Relaxed structures: Im-3m Nb(110) on F-43m AlAs(110)

6 cells of Nb(110) on 2 of AlAs(110), with [1-1-1] along [001]; the film is strained by −0.7% and −0.7% in the plane and +1.3% along its normal. The learned potential PET-MAD placed the film on the substrate, for up to three pairs of terminations. DFT then relaxed up to 6 Å on each side of the interface, with the rest of the substrate held and the rest of the film rigid, and the same atoms of each slab alone.

The interface (Al18As18Nb30), relaxed in r2SCAN+rVV10:
66
Lattice="0 5.6672 0 -8.0146 0 0 0 0 40.96" pbc="T T F"
As -6.015 4.08 6.603
As -2.008 4.08 6.603
Al -4.011 5.238 7.282
Al -0.003 5.238 7.282
Al -6.01 2.849 8.725
Al -2.003 2.849 8.725
As -4.008 1.425 8.838
As -0.001 1.425 8.838
As -6.01 4.222 10.801
As -2.003 4.222 10.801
Al -8.013 5.653 10.841
Al -4.006 5.653 10.841
As -4.007 1.417 12.824
As 0 1.417 12.824
Al -6.011 2.834 12.824
Al -2.004 2.834 12.824
Al -4.007 0 14.828
Al 0 0 14.828
As -6.011 4.25 14.828
As -2.004 4.25 14.828
As -4.007 1.417 16.831
As 0 1.417 16.831
Al -6.011 2.834 16.831
Al -2.004 2.834 16.831
Al -3.973 0.001 18.83
As -6.005 4.308 18.802
Al -0.054 5.636 18.809
As -2.034 4.196 18.875
As -0.029 1.511 20.694
Al -5.951 2.77 20.672
As -3.991 1.325 20.887
Al -2.036 2.91 21.006
Al -4.995 0.309 22.943
Al -7.857 0.633 22.921
As -5.673 3.536 22.974
As -1.945 4.427 22.984
Nb -3.784 3.958 24.928
Nb -6.44 2.022 24.978
Nb -1.098 2.872 25.012
Nb -1.12 0.092 25.135
Nb -6.502 4.91 25.053
Nb -3.702 1.144 25.199
Nb -5.116 0.155 27.376
Nb -7.772 1.083 27.406
Nb -2.439 2.01 27.415
Nb -5.126 2.994 27.359
Nb -7.791 3.899 27.396
Nb -2.457 4.832 27.402
Nb -1.111 0.136 29.687
Nb -3.783 1.081 29.687
Nb -6.454 2.025 29.687
Nb -1.111 2.97 29.687
Nb -3.783 3.914 29.687
Nb -6.454 4.859 29.687
Nb -5.122 0.137 32.055
Nb -7.793 1.082 32.055
Nb -2.45 2.026 32.055
Nb -5.122 2.971 32.055
Nb -7.793 3.915 32.055
Nb -2.45 4.86 32.055
Nb -1.116 0.133 34.301
Nb -3.788 1.077 34.301
Nb -6.459 2.022 34.301
Nb -1.116 2.966 34.301
Nb -3.788 3.911 34.301
Nb -6.459 4.856 34.301

The strained slab of Im-3m Nb(110) alone (Nb30), relaxed in r2SCAN+rVV10:
30
Lattice="0 5.6672 0 -8.0146 0 0 0 0 22.4" pbc="T T F"
Nb -1.127 0.115 6.616
Nb -3.798 1.06 6.616
Nb -6.47 2.004 6.616
Nb -1.127 2.949 6.616
Nb -3.798 3.893 6.616
Nb -6.47 4.838 6.616
Nb -5.132 0.115 8.865
Nb -7.804 1.06 8.865
Nb -2.461 2.004 8.865
Nb -5.132 2.949 8.865
Nb -7.804 3.893 8.865
Nb -2.461 4.838 8.865
Nb -1.125 0.116 11.197
Nb -3.796 1.06 11.197
Nb -6.468 2.005 11.197
Nb -1.125 2.95 11.197
Nb -3.796 3.894 11.197
Nb -6.468 4.839 11.197
Nb -5.135 0.117 13.566
Nb -7.807 1.061 13.566
Nb -2.463 2.006 13.566
Nb -5.135 2.95 13.566
Nb -7.807 3.895 13.566
Nb -2.463 4.84 13.566
Nb -1.13 0.113 15.812
Nb -3.801 1.057 15.812
Nb -6.473 2.002 15.812
Nb -1.13 2.946 15.812
Nb -3.801 3.891 15.812
Nb -6.473 4.835 15.812
